Relaxed structures from a DFT study of the aqueous equilibrium [AlF4(H2O)2]⁻ + F⁻ ⇌ [AlF5(H2O)]²⁻ + H2O

They can include metastable forms and fragments. Learned potentials proposed many of the starting structures.

A dissolved species (1 Al and 5 F atoms, charge -2, singlet), relaxed in B3LYP-D4 in a continuum of water:
6
pbc="F F F"
Al 0 -0.001 0
F -1.117 1.106 -0.797
F -0.592 -1.519 0.673
F 1.709 0.418 0.123
F -0.318 0.821 1.581
F 0.317 -0.826 -1.58

A dissolved species (1 Al, 5 F, 2 H and 1 O atoms, charge -2, singlet), relaxed in B3LYP-D4 in a continuum of water:
9
pbc="F F F"
Al 0.573 -0.208 -0.304
F 0.92 1.533 0.087
F -0.097 -1.867 -0.585
F 0.835 -0.635 1.445
F -0.011 0.301 -1.94
F 2.244 -0.602 -0.827
O -1.446 0.282 0.375
H -1.503 1.247 0.464
H -1.515 -0.05 1.285

A dissolved species (1 Al, 5 F, 2 H and 1 O atoms, charge -2, singlet), relaxed in B3LYP-D4 in a continuum of water:
9
pbc="F F F"
Al -0.075 -0.161 0.659
F 1.675 -0.585 0.86
F -1.753 0.296 0.133
F -0.439 -1.886 0.249
F -0.48 -0.29 2.402
F 0.37 1.601 0.705
O 0.403 0.046 -1.467
H 0.729 0.954 -1.575
H -0.43 0.025 -1.965

A dissolved species with 12 outer waters (1 Al, 5 F, 24 H and 12 O atoms, charge -2, singlet), relaxed in B3LYP-D4 in a continuum of water:
42
pbc="F F F"
Al 0.621 -0.005 -0.627
F -0.942 -0.047 -1.437
F 1.165 -1.36 0.331
F 1.639 1.403 -0.803
F -0.164 0.726 0.832
F 1.374 -0.757 -2.104
O -2.321 -0.045 2.223
H -1.512 0.177 1.706
H -2.382 0.686 2.882
O 1.902 0.222 4.407
H 1.575 0.082 5.309
H 1.626 -0.591 3.905
O 0.483 2.161 3.034
H 0.312 1.693 2.188
H 1.001 1.51 3.565
O -1.557 -2.299 3.544
H -1.89 -1.476 3.101
H -1.742 -2.169 4.487
O 1.136 -1.956 2.972
H 1.136 -1.723 2.018
H 0.187 -2.115 3.194
O 0.051 -2.751 -3.34
H 0.537 -2.068 -2.824
H 0.586 -3.555 -3.255
O 0.53 -1.42 -5.793
H 0.305 -1.961 -5.005
H 1.165 -0.766 -5.433
O -2.079 2.081 3.996
H -1.125 2.159 3.728
H -2.058 1.803 4.924
O 2.269 0.327 -4.37
H 3.214 0.136 -4.474
H 2.011 -0.088 -3.512
O 1.504 2.748 -3.184
H 1.861 2.02 -3.739
H 1.581 2.382 -2.277
O -1.182 1.866 -3.449
H -1.17 1.164 -2.769
H -0.276 2.243 -3.402
O -3.488 -0.183 -0.357
H -2.61 -0.136 -0.787
H -3.27 -0.116 0.595

A dissolved species with 12 outer waters (1 Al, 5 F, 26 H and 13 O atoms, charge -2, singlet), relaxed in B3LYP-D4 in a continuum of water:
45
pbc="F F F"
Al 1.11 -0.558 0.462
F 1.651 1.059 1.06
F 0.409 -2.134 -0.142
F 0.793 -1.094 2.196
F 1.278 0.016 -1.272
F 2.779 -1.237 0.486
O -0.756 0.185 0.417
H -0.836 1.049 0.888
H -1.525 -0.371 0.702
O -2.841 -1.399 1.165
H -3.577 -0.963 1.62
H -2.359 -1.928 1.857
O -0.053 -4.493 1.035
H -0.662 -4.952 0.437
H 0.176 -3.656 0.567
O -1.974 -2.414 -1.336
H -2.534 -2.075 -0.61
H -1.078 -2.393 -0.93
O 1.477 2.625 -1.905
H 1.417 1.674 -1.654
H 1.233 2.664 -2.858
O 4.382 -0.655 2.56
H 3.828 -0.872 1.775
H 3.717 -0.425 3.242
O -0.416 2.609 1.659
H -0.499 3.183 0.861
H 0.472 2.195 1.561
O -1.216 -2.721 2.872
H -0.477 -2.087 2.712
H -0.942 -3.497 2.335
O 2.148 -0.051 4.224
H 2.038 -0.667 4.964
H 1.595 -0.428 3.496
O -0.535 4.014 -0.728
H -1.35 3.75 -1.18
H 0.186 3.499 -1.18
O -0.78 -0.449 -2.952
H -1.337 -1.093 -2.46
H -0.024 -0.278 -2.344
O 0.555 2.809 -4.528
H -0.371 2.55 -4.291
H 0.497 3.737 -4.8
O -1.889 1.882 -3.705
H -1.54 1.015 -3.36
H -2.173 2.373 -2.92
